Relaxed structures from a DFT study of the aqueous equilibrium [Al(C2H3O2)(H2O)5]²⁺ ⇌ [Al(C2H3O2)(OH)(H2O)4]⁺ + H⁺; ligand, in any protonation state: acetate

They can include metastable forms and fragments. Learned potentials proposed many of the starting structures.

A dissolved species (1 Al, 2 C, 13 H and 7 O atoms, charge +2, singlet), relaxed in B3LYP-D4 in a continuum of water:
23
pbc="F F F"
Al -0.835 0.073 0.031
O 0.903 -0.515 -0.146
C 2.045 -0.017 0.206
C 3.256 -0.823 -0.171
O 2.149 1.065 0.823
H 4.178 -0.336 0.166
H 3.174 -1.826 0.276
H 3.276 -0.954 -1.264
O -0.785 1.137 -1.589
O -2.693 0.565 0.137
O -1.373 -1.459 -0.973
O -0.319 1.558 1.079
O -1.136 -0.942 1.65
H -0.737 0.687 -2.45
H -0.185 1.902 -1.634
H -3.019 1.351 -0.333
H -3.17 0.508 0.983
H -2.251 -1.536 -1.382
H -0.734 -1.944 -1.523
H -0.683 2.444 0.922
H 0.703 1.592 1.079
H -0.749 -0.623 2.483
H -1.016 -1.907 1.629

A dissolved species (1 Al, 2 C, 13 H and 7 O atoms, charge +2, singlet), relaxed in B3LYP-D4 in a continuum of water:
23
pbc="F F F"
Al 0.614 -0.327 -0.468
O -0.697 -0.011 0.789
C -1.677 0.831 0.849
C -2.477 0.816 2.121
O -1.949 1.619 -0.082
H -1.822 1.118 2.954
H -2.818 -0.209 2.329
H -3.335 1.497 2.059
O -0.163 0.868 -1.71
O 2.044 -0.754 -1.686
O 1.784 1.06 0.213
O 1.38 -1.584 0.75
O -0.356 -1.784 -1.29
H 0.375 1.509 -2.203
H -0.928 1.349 -1.231
H 2.726 -0.093 -1.892
H 1.859 -1.253 -2.5
H 1.52 1.991 0.114
H 2.167 0.965 1.102
H 2.3 -1.887 0.664
H 1.156 -1.559 1.696
H -1.148 -1.585 -1.818
H -0.554 -2.577 -0.762

A dissolved species (1 Al, 2 C, 13 H and 7 O atoms, charge +2, singlet), relaxed in B3LYP-D4 in a continuum of water:
23
pbc="F F F"
Al -0.707 0.332 0.298
O 1.031 -0.221 0.025
C 1.559 -1.11 -0.753
C 3.059 -1.195 -0.729
O 0.877 -1.859 -1.485
H 3.423 -1.987 -1.394
H 3.479 -0.224 -1.036
H 3.395 -1.384 0.303
O -0.715 1.505 -1.245
O -2.465 1.024 0.668
O -1.41 -1.081 -0.739
O -0.017 1.731 1.401
O -0.924 -0.746 1.888
H -0.52 1.126 -2.12
H -0.254 2.36 -1.196
H -3.005 1.42 -0.037
H -3.064 0.56 1.277
H -2.132 -0.931 -1.371
H -0.622 -1.536 -1.208
H -0.545 2.509 1.649
H 0.917 1.998 1.354
H -1.008 -1.71 1.794
H -0.351 -0.581 2.656

A dissolved species (1 Al, 2 C, 13 H and 7 O atoms, charge +2, singlet), relaxed in B3LYP-D4 in a continuum of water:
23
pbc="F F F"
Al -0.225 0.044 0.712
O 0.095 0.364 -1.076
C 0.916 -0.152 -1.931
C 0.788 0.339 -3.345
O 1.772 -1.007 -1.615
H -0.23 0.128 -3.708
H 0.919 1.432 -3.361
H 1.526 -0.137 -4
O 0.858 1.554 1.247
O 1.294 -1.064 0.865
O -1.731 1.193 0.559
O -1.356 -1.479 0.31
O -0.686 -0.194 2.571
H 1.667 1.415 1.767
H 0.437 2.368 1.572
H 1.648 -1.23 -0.082
H 1.272 -1.898 1.363
H -2.027 1.601 -0.271
H -2.353 1.413 1.27
H -2.319 -1.42 0.426
H -1.087 -2.377 0.571
H -1.076 -1.029 2.883
H -0.102 0.137 3.275

A dissolved species with 12 outer waters (1 Al, 2 C, 37 H and 19 O atoms, charge +2, singlet), relaxed in B3LYP-D4 in a continuum of water:
59
pbc="F F F"
Al -0.324 0.657 -0.069
O -1.392 1.135 1.441
C -2.516 1.764 1.542
C -3.194 1.706 2.884
O -3.021 2.411 0.597
H -2.624 2.331 3.59
H -3.181 0.677 3.272
H -4.222 2.082 2.823
O -1.035 2.14 -1.067
O 0.767 0.238 -1.574
O 1.059 1.795 0.604
O 0.35 -0.855 0.85
O -1.7 -0.459 -0.761
H -1.312 1.95 -2.006
H -1.86 2.435 -0.584
H 1.754 0.147 -1.55
H 0.395 -0.195 -2.391
H 1.704 2.227 -0.011
H 1.575 1.53 1.415
H 1.337 -0.999 0.925
H -0.08 -1.236 1.668
H -2.584 -0.106 -1.061
H -1.777 -1.42 -0.535
O -1.854 -3.098 -0.327
H -1.142 -3.436 0.241
H -2.675 -3.447 0.056
O -0.386 -0.794 -3.732
H -0.804 -1.677 -3.534
H 0.16 -0.925 -4.522
O 4.101 -3.554 1.489
H 3.962 -4.194 0.773
H 5.064 -3.529 1.609
O 2.979 2.896 -0.96
H 2.695 3.38 -1.752
H 3.57 3.504 -0.486
O -0.717 -1.792 3.089
H -0.192 -2.513 3.47
H -0.459 -0.98 3.592
O -1.472 -3.182 -3.107
H -2.335 -3.338 -3.52
H -1.641 -3.219 -2.139
O 2.981 -1.098 1.038
H 3.3 -0.719 0.187
H 3.412 -1.979 1.155
O -3.924 0.701 -1.632
H -3.903 1.403 -0.957
H -3.434 1.075 -2.396
O 3.433 0.215 -1.34
H 3.496 1.194 -1.259
H 4.007 -0.039 -2.079
O -1.946 1.446 -3.484
H -1.423 0.636 -3.705
H -1.889 2.03 -4.255
O -0.038 0.725 3.888
H -0.524 0.96 3.068
H 0.903 0.795 3.618
O 2.486 0.954 2.706
H 2.843 0.163 2.229
H 3.25 1.484 2.977

A dissolved species (1 Al, 2 C, 12 H and 7 O atoms, charge +1, singlet), relaxed in B3LYP-D4 in a continuum of water:
22
pbc="F F F"
Al 0.27 -0.066 -1.017
O -0.126 0.413 0.748
C -0.537 -0.229 1.79
C -0.755 0.6 3.026
O -0.747 -1.461 1.793
H 0.187 1.104 3.296
H -1.494 1.387 2.807
H -1.102 -0.017 3.864
O -0.127 -1.931 -0.639
O 0.648 1.848 -1.258
O 2.126 -0.359 -0.396
O -1.64 0.266 -1.415
O 0.679 -0.307 -2.727
H 0.74 -1.22 -3.035
H -2.151 0.832 -0.813
H 1.302 2.088 -1.936
H -0.802 -2.359 -1.19
H 2.7 -0.91 -0.955
H -1.859 0.545 -2.32
H 0.843 2.383 -0.471
H 2.283 -0.633 0.523
H -0.439 -1.973 0.327

A dissolved species (1 Al, 2 C, 10 H and 6 O atoms, charge +1, singlet), relaxed in B3LYP-D4 in a continuum of water:
19
pbc="F F F"
Al 0.503 0.595 0.258
O -0.092 -1.014 1.258
C -0.803 -1.361 0.26
C -1.605 -2.614 0.229
O -0.75 -0.557 -0.734
H -2.552 -2.445 -0.301
H -1.782 -2.992 1.243
H -1.031 -3.367 -0.337
O 0.677 1.895 -1.168
O 1.556 1.261 1.498
O 1.935 -0.43 -0.595
O -1.071 1.587 0.864
H -0.081 2.444 -1.432
H 1.172 1.678 -1.976
H 2.012 2.089 1.299
H 2.848 -0.111 -0.497
H 1.844 -0.783 -1.496
H -0.929 2.425 1.335
H -1.85 1.702 0.293

A dissolved species (1 Al, 2 C, 12 H and 7 O atoms, charge +1, singlet), relaxed in B3LYP-D4 in a continuum of water:
22
pbc="F F F"
Al 0.206 -0.573 -0.851
O -0.343 0.605 0.495
C 0.148 0.976 1.63
C -0.675 1.968 2.406
O 1.236 0.551 2.074
H -0.194 2.229 3.356
H -0.818 2.874 1.797
H -1.673 1.542 2.595
O -0.761 -1.99 0.143
O 1.16 0.967 -1.64
O 1.83 -0.996 0.129
O -1.45 -0.019 -1.754
O 0.542 -1.643 -2.227
H 1.399 -2.087 -2.236
H -2.179 0.337 -1.218
H 1.363 0.918 -2.589
H -1.099 -2.744 -0.368
H 1.978 -1.931 0.342
H -1.842 -0.631 -2.399
H 0.837 1.866 -1.463
H 1.789 -0.48 1.002
H -1.455 -1.739 0.775

A dissolved species (1 Al, 2 C, 12 H and 7 O atoms, charge +1, singlet), relaxed in B3LYP-D4 in a continuum of water:
22
pbc="F F F"
Al 0.406 -0.682 -0.68
O -0.253 0.405 0.694
C -0.268 1.676 0.917
C -0.968 2.114 2.175
O 0.263 2.509 0.15
H -0.484 1.636 3.042
H -0.942 3.204 2.287
H -2.011 1.763 2.149
O -0.449 -2.149 0.335
O 1.223 0.849 -1.537
O 2.026 -0.876 0.433
O -1.294 -0.323 -1.636
O 1.013 -1.755 -1.957
H 0.803 -2.696 -1.912
H -2.092 -0.103 -1.126
H 1.031 0.983 -2.478
H -0.807 -2.909 -0.154
H 1.945 -0.816 1.4
H -1.56 -0.963 -2.318
H 0.923 1.674 -1.03
H 2.606 -1.631 0.242
H -1.11 -1.908 1.005

A dissolved species with 12 outer waters (1 Al, 2 C, 36 H and 19 O atoms, charge +1, singlet), relaxed in B3LYP-D4 in a continuum of water:
58
pbc="F F F"
Al 0.928 0.687 -0.39
O 0.389 2.06 0.794
C 0.7 3.298 0.939
C 0.086 3.987 2.131
O 1.466 3.913 0.163
H 0.479 3.52 3.049
H 0.314 5.06 2.14
H -1.004 3.83 2.128
O -0.035 -0.553 0.755
O 1.944 1.925 -1.457
O 2.493 0.509 0.774
O -0.705 1.06 -1.377
O 1.434 -0.686 -1.502
H 0.917 -1.493 -1.367
H -1.508 1.268 -0.816
H 1.702 2.05 -2.419
H -0.726 -1.104 0.284
H 2.3 0.434 1.753
H -1.004 0.384 -2.037
H 1.888 2.817 -1.002
H 3.099 -0.229 0.53
H -0.424 -0.195 1.604
O -2.968 -1.311 3.471
H -3.314 -1.249 2.546
H -3.693 -1.006 4.037
O 3.644 -1.668 -0.388
H 4.465 -1.717 -0.9
H 2.926 -1.36 -1.009
O 1.645 -2.804 1.293
H 1.113 -1.984 1.22
H 2.458 -2.594 0.791
O -0.896 0.361 3.091
H -1.246 1.261 3.002
H -1.669 -0.213 3.344
O -1.468 -0.885 -3.122
H -0.645 -0.885 -3.669
H -2.204 -0.714 -3.729
O 1.045 -0.548 -4.092
H 1.614 -1.164 -4.575
H 1.302 -0.616 -3.118
O 1.877 0.4 3.365
H 0.896 0.324 3.391
H 2.206 -0.396 3.81
O -0.001 -4.241 -0.374
H -0.335 -5.022 0.092
H 0.635 -3.812 0.255
O -1.672 -2.117 -0.635
H -1.619 -1.8 -1.564
H -1.152 -2.959 -0.585
O 1.384 2.147 -4.056
H 0.527 2.568 -4.224
H 1.239 1.183 -4.231
O -2.839 1.522 0.15
H -3.553 1.988 -0.31
H -3.216 0.641 0.391
O -3.661 -1.025 0.83
H -4.542 -1.31 0.543
H -3.016 -1.539 0.28
